Relaxed point defects in TiGeTe6 (C2/m)

Each is one defect in a periodic cell, named by the atoms that it adds and removes. Nearby atoms may have rearranged, and its site needn't be the most stable one. Unless it was free, the lattice is the bulk crystal's, which may come from another functional.

One Ti vacancy (Ge10Te60Ti9, charge -2), loosely relaxed in r2SCAN+rVV10:
79
Lattice="-7.1444 9.7897 0.0392 -7.1444 -9.7897 0.0392 -4.4565 0 17.0584" pbc="T T T"
Te -5.035 -3.897 0.326
Te -5.042 -0.004 0.332
Te -5.044 3.881 0.318
Te -12.265 -1.919 0.427
Te -12.289 1.905 0.433
Te -6.408 -5.924 2.038
Te -6.437 -1.968 1.981
Te -6.433 1.958 1.987
Te -6.406 5.911 2.019
Te -12.774 -0.01 2.809
Te -10.636 -5.949 3.046
Te -3.459 -0.002 3.039
Te -10.635 5.925 3.05
Te -10.489 -2.072 3.309
Te -10.489 2.059 3.309
Te -7.101 -7.716 4.307
Te -7.111 -0.004 4.348
Te -7.11 7.705 4.292
Te -7.103 -3.88 4.373
Ti -4.979 -1.941 4.425
Ti -4.982 1.927 4.43
Te -7.1 3.871 4.371
Ti -12.083 -4.024 4.509
Ti -12.077 4.004 4.518
Te -10.52 -5.971 5.901
Te -3.415 -0.003 5.889
Te -10.525 5.963 5.907
Te -10.504 -2.129 6.059
Te -10.497 2.122 6.064
Ge -12.535 -0.008 6.752
Ge -5.844 -1.962 6.936
Ge -5.848 1.952 6.94
Ge -12.982 -3.941 6.994
Ge -12.978 3.93 7.001
Te -14.487 -1.914 7.897
Te -7.459 -0.005 7.92
Te -14.487 1.911 7.912
Te -7.458 -3.904 7.963
Te -7.464 3.901 7.964
Te -4.202 -1.959 9.127
Te -4.199 1.958 9.126
Te -11.341 -3.941 9.189
Te -11.237 -0.004 9.227
Te -11.335 3.939 9.197
Ge -5.821 -3.901 10.137
Ge -12.938 -1.926 10.12
Ge -5.818 0.003 10.115
Ge -12.93 1.925 10.124
Ge -5.822 3.903 10.134
Te -8.238 -5.88 11.159
Te -8.245 -1.963 11.215
Te -15.374 0 11.161
Te -8.248 1.964 11.221
Te -8.243 5.876 11.164
Ti -6.654 0.004 12.632
Ti -6.666 3.917 12.648
Te -11.672 -7.835 12.719
Ti -6.67 -3.911 12.65
Ti -13.832 -1.954 12.653
Ti -13.83 1.958 12.652
Te -11.678 7.826 12.716
Te -11.71 -3.89 12.754
Te -11.705 -0.005 12.812
Te -11.708 3.887 12.762
Te -8.223 -5.867 13.979
Te -15.38 0.006 13.993
Te -8.216 5.867 13.988
Te -8.132 -1.938 14.064
Te -8.122 1.95 14.073
Te -5.122 0.005 15.008
Te -12.326 -5.822 15.125
Te -12.445 1.942 15.149
Te -12.332 5.837 15.128
Te -12.439 -1.924 15.151
Te -6.494 -1.922 16.725
Te -6.469 1.924 16.729
Te -13.796 -3.95 16.773
Te -13.909 0.004 16.785
Te -13.793 3.951 16.777

One Ti vacancy (Ge10Te60Ti9, charge -4), relaxed in r2SCAN+rVV10:
79
Lattice="-7.1444 9.7897 0.0392 -7.1444 -9.7897 0.0392 -4.4565 0 17.0584" pbc="T T T"
Te -5.03 -3.885 0.323
Te -5.107 -0.001 0.344
Te -5.051 3.869 0.325
Te -12.263 -1.941 0.372
Te -12.254 1.923 0.36
Te -6.459 -2.001 2.009
Te -6.47 1.973 2.009
Te -6.389 -5.97 2.05
Te -6.405 5.942 2.052
Te -13.447 -0.014 2.322
Te -10.624 -5.924 3.048
Te -3.466 -0.008 3.022
Te -10.621 5.909 3.063
Te -10.463 -2.094 3.349
Te -10.459 2.071 3.353
Te -7.128 -7.706 4.278
Te -7.126 7.703 4.273
Te -7.081 -3.901 4.373
Ti -4.969 -1.959 4.422
Te -7.094 -0.006 4.364
Ti -4.971 1.947 4.417
Te -7.082 3.897 4.377
Ti -12.058 -3.962 4.492
Ti -12.057 3.941 4.498
Te -10.502 -5.921 5.9
Te -3.38 -0.001 5.854
Te -10.51 5.913 5.913
Te -10.455 -2.051 6.11
Te -10.456 2.043 6.111
Ge -12.426 -0.012 6.676
Ge -5.829 -1.972 6.93
Ge -5.832 1.966 6.927
Ge -12.944 -3.869 6.981
Ge -12.946 3.853 6.983
Te -7.414 -3.922 7.937
Te -7.43 0 7.935
Te -7.416 3.919 7.943
Te -14.519 -1.949 7.976
Te -14.522 1.941 7.982
Te -4.192 -1.955 9.134
Te -4.194 1.956 9.13
Te -11.306 -3.925 9.197
Te -11.248 -0.004 9.219
Te -11.307 3.924 9.2
Ge -5.803 -3.923 10.122
Ge -12.934 -1.934 10.129
Ge -5.81 0.003 10.13
Ge -12.932 1.93 10.128
Ge -5.801 3.925 10.124
Te -8.221 -5.899 11.165
Te -8.23 -1.967 11.213
Te -15.363 -0.002 11.18
Te -8.231 1.969 11.214
Te -8.225 5.896 11.175
Ti -6.662 -3.911 12.644
Ti -6.658 3.921 12.644
Te -11.671 -7.825 12.734
Ti -13.82 -1.951 12.677
Ti -6.653 0.005 12.654
Ti -13.821 1.956 12.675
Te -11.675 7.822 12.734
Te -11.695 -3.894 12.771
Te -11.692 -0.002 12.834
Te -11.699 3.895 12.778
Te -8.215 -5.855 13.991
Te -15.393 0.004 14.012
Te -8.208 5.861 14.002
Te -8.121 -1.946 14.084
Te -8.119 1.959 14.087
Te -5.121 0.003 15.048
Te -12.331 -5.812 15.125
Te -12.347 5.827 15.133
Te -12.434 -1.922 15.187
Te -12.445 1.938 15.185
Te -6.527 -1.923 16.719
Te -6.512 1.937 16.713
Te -13.794 -3.942 16.801
Te -13.93 0.001 16.808
Te -13.811 3.948 16.802

One Ti vacancy (Ge10Te60Ti9, charge -3, atomic moments summing to 0.7 μB), loosely relaxed in r2SCAN+rVV10:
79
Lattice="-7.1444 9.7897 0.0392 -7.1444 -9.7897 0.0392 -4.4565 0 17.0584" pbc="T T T"
Te -5.008 -3.817 0.288
Te -5.19 -0.008 0.307
Te -4.997 3.795 0.281
Te -12.005 -1.919 0.44
Te -12.018 1.919 0.454
Te -6.379 -5.948 1.942
Te -6.361 5.931 1.904
Te -6.52 -1.986 1.981
Te -6.518 1.97 1.993
Te -10.665 -5.951 3
Te -3.537 -0.014 2.977
Te -10.676 5.924 3.006
Te -10.597 -2.047 3.246
Te -10.602 2.032 3.256
Te -12.84 -0.017 3.658
Te -7.302 -7.515 4.318
Te -7.134 0.003 4.349
Te -7.318 7.492 4.3
Te -7.162 -3.879 4.367
Ti -5.022 -1.958 4.405
Ti -5.011 1.936 4.407
Te -7.147 3.865 4.36
Ti -12.132 -4.035 4.47
Ti -12.129 4.016 4.491
Te -3.419 -0.01 5.825
Te -10.552 -5.953 5.896
Te -10.563 5.948 5.904
Te -10.451 -2.17 6.083
Te -10.46 2.165 6.093
Ge -12.235 -0.009 6.718
Ge -5.863 -1.965 6.926
Ge -5.853 1.958 6.928
Ge -12.931 -3.92 6.997
Ge -12.938 3.908 7.013
Te -14.419 -1.868 7.874
Te -7.475 0 7.901
Te -14.432 1.87 7.899
Te -7.447 -3.912 7.951
Te -7.444 3.909 7.95
Te -4.201 -1.947 9.109
Te -4.196 1.948 9.108
Te -11.306 -3.941 9.202
Te -11.304 3.938 9.209
Te -11.137 -0.002 9.363
Ge -5.812 -3.905 10.129
Ge -12.897 -1.919 10.109
Ge -5.82 0.002 10.104
Ge -12.895 1.917 10.116
Ge -5.809 3.91 10.131
Te -8.193 -5.872 11.101
Te -15.359 -0.002 11.149
Te -8.198 5.869 11.105
Te -8.235 -1.972 11.239
Te -8.233 1.972 11.246
Ti -13.836 -1.965 12.631
Ti -6.619 -0.002 12.625
Ti -13.837 1.969 12.632
Te -11.654 -7.852 12.673
Ti -6.623 -3.895 12.66
Ti -6.621 3.911 12.666
Te -11.644 7.846 12.658
Te -11.695 -3.878 12.75
Te -11.7 3.88 12.754
Te -11.691 -0.004 12.87
Te -8.249 -5.839 13.925
Te -8.243 5.853 13.939
Te -15.371 0.004 13.968
Te -8.079 -1.929 14.097
Te -8.073 1.936 14.094
Te -5.027 0.005 14.969
Te -12.493 -1.967 15.14
Te -12.504 1.985 15.14
Te -12.346 -5.766 15.202
Te -12.35 5.784 15.194
Te -6.423 -1.899 16.73
Te -6.398 1.902 16.731
Te -14.067 -3.937 16.761
Te -13.861 0.004 16.805
Te -14.052 3.946 16.759

One Ge vacancy (Ge9Te60Ti10, charge -2), relaxed in r2SCAN+rVV10:
79
Lattice="-7.1444 9.7897 0.0392 -7.1444 -9.7897 0.0392 -4.4565 0 17.0584" pbc="T T T"
Te -4.948 -3.911 0.375
Te -12.114 -1.982 0.371
Te -5.065 -0.005 0.352
Te -12.124 1.97 0.367
Te -4.96 3.898 0.373
Te -6.354 -5.901 2.018
Te -6.385 -1.978 2.038
Te -13.497 -0.009 2
Te -6.384 1.966 2.04
Te -6.356 5.886 2.02
Te -3.44 -0.007 3.07
Te -10.544 -5.895 3.159
Te -10.512 -1.975 3.178
Te -10.515 1.954 3.168
Te -10.542 5.876 3.16
Te -7.029 -7.884 4.393
Te -7.055 -3.926 4.376
Ti -12.067 -0.006 4.438
Te -7.061 -0.003 4.392
Te -7.058 3.92 4.382
Te -7.03 7.873 4.386
Ti -12.076 -3.918 4.518
Ti -4.929 -1.962 4.474
Ti -4.929 1.947 4.477
Ti -12.075 3.899 4.516
Te -3.345 -0.006 5.901
Te -10.518 -5.855 5.982
Te -10.611 -1.876 6.001
Te -10.603 1.868 5.992
Te -10.519 5.84 5.984
Ge -13.013 -3.809 7.013
Ge -5.817 -1.978 6.965
Ge -5.819 1.973 6.972
Ge -13.014 3.805 7.01
Te -7.422 -3.93 7.919
Te -7.429 -0.004 7.933
Te -7.424 3.927 7.927
Te -14.533 -1.894 7.995
Te -14.555 1.916 8.013
Te -11.331 -3.896 9.18
Te -4.188 -1.965 9.163
Te -4.186 1.963 9.168
Te -11.333 3.899 9.18
Te -11.166 0.005 9.376
Ge -5.805 -3.946 10.124
Ge -12.909 -1.873 10.113
Ge -5.807 -0.001 10.133
Ge -12.912 1.88 10.114
Ge -5.801 3.951 10.127
Te -8.233 -5.901 11.15
Te -8.228 -1.976 11.178
Te -15.38 0.002 11.192
Te -8.226 1.979 11.177
Te -8.232 5.901 11.155
Ti -6.676 -3.926 12.635
Ti -13.817 -1.955 12.644
Ti -6.672 0.003 12.63
Ti -13.818 1.964 12.644
Ti -6.676 3.932 12.637
Te -11.696 -7.833 12.759
Te -11.689 -3.918 12.758
Te -11.669 -0.004 12.774
Te -11.695 3.918 12.755
Te -11.697 7.831 12.758
Te -8.222 -5.873 13.96
Te -8.178 -1.957 14.013
Te -15.345 0.006 14.002
Te -8.178 1.966 14.011
Te -8.216 5.881 13.967
Te -12.394 -5.83 15.137
Te -12.374 -1.923 15.093
Te -5.212 0.005 15.059
Te -12.381 1.935 15.096
Te -12.395 5.839 15.137
Te -6.594 -1.948 16.741
Te -6.604 1.952 16.739
Te -13.785 -3.915 16.809
Te -13.725 0.001 16.783
Te -13.795 3.92 16.804

One Te vacancy (Ge10Te59Ti10, charge +2), relaxed in r2SCAN+rVV10:
79
Lattice="-7.1444 9.7897 0.0392 -7.1444 -9.7897 0.0392 -4.4565 0 17.0584" pbc="T T T"
Te -5.064 -0.007 0.329
Te -4.973 3.916 0.35
Te -4.992 -3.917 0.351
Te -12.141 -1.912 0.376
Te -12.155 1.92 0.376
Te -6.37 -5.887 2.028
Te -6.377 -1.949 2.023
Te -13.538 -0.004 2.034
Te -6.364 1.951 2.022
Te -6.36 5.884 2.014
Te -10.516 -5.871 3.132
Te -10.528 -1.938 3.119
Te -3.361 0.002 3.112
Te -10.535 1.937 3.112
Te -10.522 5.866 3.127
Te -7.047 -7.81 4.36
Te -7.02 -3.928 4.398
Te -7.02 0.005 4.371
Te -7.018 3.933 4.392
Te -7.041 7.813 4.355
Ti -12.038 -3.906 4.485
Ti -4.889 -1.966 4.459
Ti -12.074 -0.001 4.474
Ti -4.889 1.966 4.463
Ti -12.039 3.902 4.487
Te -10.496 -1.947 5.938
Te -3.317 0.003 5.915
Te -10.49 1.945 5.933
Te -10.481 -5.858 5.959
Te -10.478 5.86 5.954
Ge -12.937 -3.913 6.984
Ge -5.77 -1.962 6.962
Ge -12.964 -0.002 6.962
Ge -5.771 1.96 6.965
Ge -12.934 3.906 6.985
Te -7.397 -3.919 7.939
Te -14.596 -1.962 7.927
Te -7.395 -0.002 7.94
Te -14.594 1.96 7.933
Te -7.403 3.919 7.939
Te -11.335 -3.896 9.239
Te -4.173 -1.981 9.186
Te -11.357 -0.004 9.17
Te -4.171 1.973 9.185
Te -11.332 3.89 9.238
Ge -13.003 -1.949 10.132
Ge -12.996 1.946 10.136
Ge -5.803 -3.93 10.164
Ge -5.786 -0.002 10.151
Ge -5.805 3.924 10.162
Te -8.271 -5.855 11.186
Te -8.224 -1.959 11.195
Te -15.491 0.002 11.226
Te -8.234 1.951 11.197
Te -8.274 5.847 11.172
Ti -13.897 -1.927 12.625
Te -11.743 -0.004 12.634
Ti -13.886 1.929 12.635
Ti -6.691 -3.929 12.677
Ti -6.666 0.001 12.663
Ti -6.695 3.926 12.67
Te -11.694 -7.802 12.818
Te -11.752 -3.823 12.814
Te -11.741 3.825 12.821
Te -11.694 7.802 12.815
Te -8.2 -5.89 14.031
Te -8.212 -1.949 14.009
Te -15.434 0.004 13.983
Te -8.217 1.953 14.007
Te -8.209 5.886 14.016
Te -12.341 -1.966 15.006
Te -12.333 1.976 15.019
Te -5.222 0.005 15.116
Te -12.367 -5.929 15.187
Te -12.355 5.941 15.191
Te -13.73 -3.825 16.716
Te -13.696 3.832 16.729
Te -6.596 -1.955 16.762
Te -6.575 1.961 16.772

One Te vacancy (Ge10Te59Ti10, charge -2), loosely relaxed in r2SCAN+rVV10:
79
Lattice="-7.1444 9.7897 0.0392 -7.1444 -9.7897 0.0392 -4.4565 0 17.0584" pbc="T T T"
Te -5.093 -0.009 0.35
Te -5.065 -3.937 0.359
Te -5.054 3.92 0.351
Te -12.003 -1.8 0.522
Te -12.051 1.786 0.522
Te -6.366 -6.078 1.988
Te -6.444 -2.021 2.027
Te -6.432 2.005 2.028
Te -6.352 6.065 1.975
Te -3.459 -0.004 3.012
Te -10.581 -5.869 3.061
Te -10.571 -1.886 3.119
Te -10.587 1.879 3.104
Te -10.584 5.846 3.061
Te -6.959 -7.925 4.292
Te -6.953 7.922 4.282
Te -7.056 -3.934 4.374
Ti -4.938 -1.978 4.424
Te -7.063 0.001 4.365
Ti -4.936 1.966 4.429
Te -7.051 3.932 4.369
Ti -12.054 -3.894 4.477
Ti -12.058 3.883 4.482
Ti -12.012 -0.003 4.575
Te -10.489 -5.878 5.909
Te -3.36 -0.004 5.862
Te -10.493 5.873 5.91
Te -10.507 -1.992 6.038
Te -10.508 1.99 6.031
Ge -5.788 -1.964 6.931
Ge -5.788 1.959 6.935
Ge -12.932 -3.904 6.976
Ge -12.887 -0.002 7.045
Ge -12.936 3.897 6.979
Te -7.413 -3.912 7.928
Te -7.417 -0.001 7.895
Te -7.413 3.914 7.925
Te -14.549 -1.955 7.969
Te -14.552 1.952 7.975
Te -4.182 -1.957 9.144
Te -4.177 1.959 9.146
Te -11.339 -3.926 9.215
Te -11.333 3.924 9.211
Te -11.312 -0.003 9.262
Ge -5.812 -3.902 10.14
Ge -5.808 0.006 10.118
Ge -5.815 3.904 10.14
Ge -12.958 -1.967 10.192
Ge -12.952 1.969 10.189
Te -8.228 -5.865 11.154
Te -8.236 -1.956 11.204
Te -15.4 0.004 11.236
Te -8.243 1.962 11.216
Te -8.232 5.868 11.153
Ti -6.654 0.006 12.632
Te -11.675 -7.857 12.723
Ti -6.663 -3.892 12.663
Ti -13.841 -1.957 12.689
Ti -13.834 1.967 12.684
Ti -6.661 3.908 12.662
Te -11.676 7.853 12.718
Te -11.713 -3.902 12.758
Te -11.699 -0.005 12.816
Te -11.712 3.905 12.758
Te -8.224 -5.853 13.987
Te -8.229 5.86 13.99
Te -8.147 -1.929 14.061
Te -15.34 0.012 14.069
Te -8.134 1.951 14.072
Te -5.118 0.008 15.018
Te -12.414 1.993 15.14
Te -12.354 -5.824 15.179
Te -12.421 -1.973 15.151
Te -12.35 5.85 15.178
Te -6.539 -1.914 16.728
Te -6.516 1.919 16.735
Te -13.905 3.945 16.747
Te -13.935 -3.935 16.752
Te -13.761 0.012 16.819

One Te vacancy (Ge10Te59Ti10, charge -4), loosely relaxed in r2SCAN+rVV10:
79
Lattice="-7.1444 9.7897 0.0392 -7.1444 -9.7897 0.0392 -4.4565 0 17.0584" pbc="T T T"
Te -10.731 -0.969 0.065
Te -5.078 -3.923 0.359
Te -5.019 0.024 0.381
Te -12.098 2.009 0.384
Te -5.076 3.988 0.395
Te -13.227 -0.343 1.674
Te -6.328 6.203 1.885
Te -6.479 -5.977 2.02
Te -6.44 -1.954 2.001
Te -6.475 2.061 2.046
Te -10.644 -5.857 3.028
Te -3.479 0.014 2.986
Te -10.59 1.944 3.04
Te -10.627 5.85 3.028
Te -10.38 -1.959 3.244
Te -7.055 -7.845 4.304
Te -7.062 -3.884 4.4
Ti -4.944 -1.961 4.419
Ti -12.098 -0.025 4.393
Te -7.053 -0.006 4.391
Ti -4.947 1.964 4.44
Te -7.068 3.858 4.418
Te -7.024 7.825 4.359
Ti -12.114 -3.923 4.458
Ti -12.104 3.9 4.454
Te -10.514 -5.873 5.914
Te -3.375 -0.011 5.882
Te -10.532 1.934 5.903
Te -10.511 5.86 5.898
Te -10.557 -1.986 6.013
Ge -5.788 -1.959 6.94
Ge -12.932 -3.941 6.992
Ge -12.939 0.009 6.952
Ge -5.776 1.961 6.952
Ge -12.939 3.932 6.963
Te -7.427 -3.917 7.915
Te -7.413 0.003 7.933
Te -14.558 1.966 7.949
Te -7.415 3.906 7.926
Te -14.548 -1.97 7.972
Te -11.327 -3.923 9.22
Te -4.185 -1.958 9.156
Te -11.335 0.014 9.195
Te -4.17 1.959 9.175
Te -11.33 3.939 9.2
Ge -5.824 -3.913 10.139
Ge -5.81 0.002 10.147
Ge -12.947 -1.963 10.213
Ge -12.951 1.985 10.175
Ge -5.804 3.903 10.162
Te -15.326 0.03 11.136
Te -8.227 -5.877 11.213
Te -8.227 -1.949 11.203
Te -8.233 1.972 11.225
Te -8.214 5.903 11.222
Ti -6.658 -3.92 12.649
Te -11.686 -7.857 12.727
Ti -6.655 0.002 12.664
Ti -13.777 1.956 12.708
Ti -6.643 3.937 12.667
Te -11.683 3.973 12.712
Te -11.691 7.84 12.738
Te -11.691 -3.905 12.815
Ti -13.791 -1.93 12.765
Te -11.718 0.009 12.773
Te -15.525 -0.016 13.919
Te -8.093 -5.895 14.098
Te -8.126 -1.967 14.097
Te -8.11 1.981 14.098
Te -8.152 5.888 14.084
Te -12.278 -5.773 15.102
Te -5.165 0.001 15.084
Te -12.27 5.777 15.08
Te -12.427 1.632 15.246
Te -12.704 -1.612 15.484
Te -6.582 -1.98 16.702
Te -6.522 1.967 16.735
Te -13.665 3.847 16.735
Te -13.792 -3.971 16.782

One Te vacancy (Ge10Te59Ti10, charge +1, atomic moments summing to 0.6 μB), loosely relaxed in r2SCAN+rVV10:
79
Lattice="-7.1444 9.7897 0.0392 -7.1444 -9.7897 0.0392 -4.4565 0 17.0584" pbc="T T T"
Te -4.97 -3.911 0.363
Te -12.143 -1.914 0.37
Te -4.999 -0.006 0.358
Te -12.156 1.922 0.374
Te -4.95 3.912 0.359
Te -6.373 -5.876 2.017
Te -6.377 -1.946 2.011
Te -13.543 -0.006 2.032
Te -6.36 1.947 2.01
Te -6.361 5.873 2.003
Te -10.515 -5.875 3.129
Te -10.534 -1.934 3.112
Te -3.366 0 3.099
Te -10.541 1.932 3.104
Te -10.518 5.869 3.121
Te -7.042 -7.814 4.364
Te -7.025 -3.922 4.377
Te -7.019 0.004 4.377
Te -7.022 3.927 4.366
Te -7.041 7.819 4.359
Ti -12.04 -3.907 4.479
Ti -4.889 -1.962 4.454
Ti -12.078 -0.001 4.475
Ti -4.89 1.96 4.459
Ti -12.04 3.905 4.48
Te -10.495 -1.946 5.936
Te -3.327 0.001 5.919
Te -10.491 1.946 5.931
Te -10.489 -5.86 5.961
Te -10.484 5.862 5.954
Ge -12.929 -3.919 6.976
Ge -5.768 -1.961 6.962
Ge -12.96 -0.002 6.968
Ge -5.771 1.96 6.966
Ge -12.927 3.914 6.978
Te -7.403 -3.919 7.929
Te -14.584 -1.967 7.932
Te -7.396 -0.002 7.944
Te -14.582 1.965 7.934
Te -7.408 3.922 7.927
Te -11.34 -3.899 9.225
Te -4.178 -1.97 9.185
Te -11.35 -0.004 9.175
Te -4.174 1.962 9.183
Te -11.338 3.894 9.23
Ge -12.993 -1.958 10.145
Ge -12.991 1.952 10.148
Ge -5.807 -3.93 10.158
Ge -5.795 0 10.165
Ge -5.809 3.927 10.155
Te -8.267 -5.863 11.187
Te -8.239 -1.958 11.211
Te -15.474 -0.001 11.171
Te -8.243 1.948 11.21
Te -8.267 5.856 11.175
Ti -13.866 -1.928 12.644
Ti -13.866 1.926 12.648
Ti -6.693 -3.941 12.664
Te -11.727 -0.005 12.672
Ti -6.674 -0.001 12.681
Ti -6.698 3.942 12.656
Te -11.71 -7.803 12.818
Te -11.748 -3.863 12.781
Te -11.747 3.85 12.79
Te -11.704 7.798 12.814
Te -15.47 -0.001 13.915
Te -8.187 -5.911 14.036
Te -8.205 -1.971 14.034
Te -8.203 1.972 14.031
Te -8.192 5.911 14.026
Te -12.421 -1.733 15.113
Te -5.206 0.006 15.119
Te -12.407 1.756 15.106
Te -12.363 -5.81 15.15
Te -12.354 5.833 15.159
Te -13.75 -3.747 16.738
Te -13.732 3.751 16.738
Te -6.55 -1.992 16.757
Te -6.547 1.999 16.757

One interstitial Ti atom (Ge10Te60Ti11, charge +2), loosely relaxed in r2SCAN+rVV10:
81
Lattice="-7.1444 9.7897 0.0392 -7.1444 -9.7897 0.0392 -4.4565 0 17.0584" pbc="T T T"
Te -12.066 -1.812 0.084
Te -5.096 3.85 0.15
Te -5.015 -3.914 0.342
Te -4.991 0.001 0.37
Te -12.118 1.989 0.393
Ti -11.338 -3.871 1.54
Te -6.382 -5.853 2.009
Te -6.375 -1.973 2.015
Te -13.48 0.024 1.968
Te -6.39 1.942 2.042
Te -6.724 5.943 2.22
Te -3.411 -0.036 3.082
Te -10.55 1.967 3.119
Te -10.539 5.863 3.131
Te -10.454 -5.982 3.181
Te -10.416 -1.846 3.183
Te -7.047 -7.861 4.337
Te -7.056 -3.921 4.363
Te -7.046 0.001 4.378
Te -7.041 7.862 4.435
Ti -4.915 -1.976 4.455
Ti -12.081 0.027 4.489
Ti -4.916 1.91 4.491
Te -7.061 3.782 4.511
Ti -12.059 3.91 4.486
Ti -12.165 -3.989 4.554
Te -3.341 -0.02 5.921
Te -10.498 -5.846 5.963
Te -10.54 -2.047 5.951
Te -10.508 1.936 5.954
Te -10.494 5.858 5.95
Ge -5.784 -1.972 6.959
Ge -12.971 -0.001 7.005
Ge -5.806 1.934 6.995
Ge -12.934 3.905 6.985
Ge -13.035 -3.938 7.053
Te -7.403 -3.93 7.931
Te -7.416 -0.024 7.947
Te -14.61 -1.954 7.997
Te -14.57 1.963 7.966
Te -7.462 3.877 7.97
Te -11.332 -3.918 9.188
Te -4.171 -1.954 9.156
Te -11.332 -0.015 9.206
Te -4.17 1.979 9.208
Te -11.318 3.923 9.19
Ge -5.782 -3.913 10.136
Ge -5.793 -0.004 10.147
Ge -12.959 -1.962 10.185
Ge -12.947 1.978 10.166
Ge -5.815 3.923 10.16
Te -8.233 -5.859 11.178
Te -8.237 -1.954 11.183
Te -15.367 0.011 11.197
Te -8.226 1.957 11.168
Te -8.271 5.876 11.258
Ti -6.668 -3.902 12.626
Ti -6.661 -0.002 12.646
Ti -13.825 -1.957 12.682
Te -11.682 -0.021 12.748
Ti -13.792 1.991 12.673
Te -11.658 3.945 12.722
Ti -6.682 3.937 12.653
Te -11.678 -7.792 12.776
Te -11.667 -3.908 12.768
Te -11.658 7.84 12.77
Te -8.179 -5.856 13.992
Te -8.194 -1.95 13.994
Te -15.314 0.047 14.022
Te -8.187 1.95 13.992
Te -8.1 5.89 14.099
Te -12.327 -5.966 15.069
Te -12.327 -1.848 15.057
Te -5.239 -0.025 15.108
Te -12.358 2.007 15.135
Te -12.311 5.886 15.06
Te -6.543 -1.982 16.741
Te -13.77 0.047 16.747
Te -6.641 1.953 16.719
Te -13.669 3.941 16.787
Te -13.613 -3.897 16.86

One interstitial Ti atom (Ge10Te60Ti11, charge +4), loosely relaxed in r2SCAN+rVV10:
81
Lattice="-7.1444 9.7897 0.0392 -7.1444 -9.7897 0.0392 -4.4565 0 17.0584" pbc="T T T"
Te -5.075 3.85 0.139
Te -12.204 -1.889 0.182
Te -4.989 -3.919 0.345
Te -4.941 -0.011 0.348
Te -12.085 1.963 0.392
Ti -11.108 -3.925 1.504
Te -6.337 -5.868 2.008
Te -6.327 -1.987 2.022
Te -13.484 0.072 2.033
Te -6.345 1.87 1.991
Te -6.633 5.871 2.107
Te -3.368 -0.022 3.11
Te -10.387 -6.016 3.172
Te -10.379 -1.829 3.179
Te -10.501 1.976 3.159
Te -10.503 5.874 3.161
Te -7.033 -3.906 4.342
Te -7.031 -7.849 4.372
Te -7.033 0.026 4.382
Te -6.998 3.953 4.407
Te -6.995 7.798 4.409
Ti -12.083 -3.92 4.546
Ti -4.89 -1.958 4.472
Ti -12.056 0.039 4.503
Ti -4.914 1.918 4.464
Ti -12.039 3.918 4.502
Te -10.479 -5.819 5.947
Te -3.362 0.017 5.943
Te -10.492 -2.003 5.951
Te -10.498 1.953 5.981
Te -10.492 5.876 5.974
Ge -12.978 -3.913 7.05
Ge -5.785 -1.959 6.973
Ge -12.979 0.004 7.015
Ge -5.839 1.956 6.98
Ge -12.931 3.92 7.004
Te -7.403 -3.917 7.946
Te -7.43 -0.004 7.94
Te -7.468 3.932 7.927
Te -14.611 -1.965 7.964
Te -14.572 1.967 7.974
Te -11.317 -3.918 9.201
Te -4.178 -1.957 9.172
Te -11.336 -0.025 9.216
Te -4.195 1.988 9.18
Te -11.321 3.914 9.204
Ge -5.807 -0.003 10.142
Ge -5.836 3.925 10.139
Ge -5.786 -3.918 10.154
Ge -12.975 -1.962 10.176
Ge -12.95 1.967 10.178
Te -8.251 1.956 11.146
Te -8.245 -5.871 11.165
Te -8.249 -1.963 11.163
Te -15.389 0.005 11.186
Te -8.347 5.876 11.295
Ti -6.698 -3.914 12.638
Ti -6.695 0.003 12.634
Ti -6.708 3.936 12.635
Te -11.717 -3.918 12.711
Ti -13.848 -1.967 12.672
Ti -13.837 1.96 12.673
Te -11.711 -7.79 12.754
Te -11.704 -0.036 12.752
Te -11.696 3.912 12.809
Te -11.694 7.833 12.812
Te -8.238 -5.874 13.964
Te -8.247 -1.95 13.957
Te -15.364 0.014 14.011
Te -8.217 1.954 13.972
Te -8.192 5.88 14.055
Te -12.311 -5.988 15.035
Te -12.313 -1.833 15.032
Te -5.289 -0.049 15.114
Te -12.422 2.018 15.149
Te -12.397 5.884 15.104
Te -13.806 -0.034 16.74
Te -6.666 1.991 16.701
Te -6.605 -1.958 16.776
Te -13.744 3.92 16.815
Te -13.443 -3.912 16.994
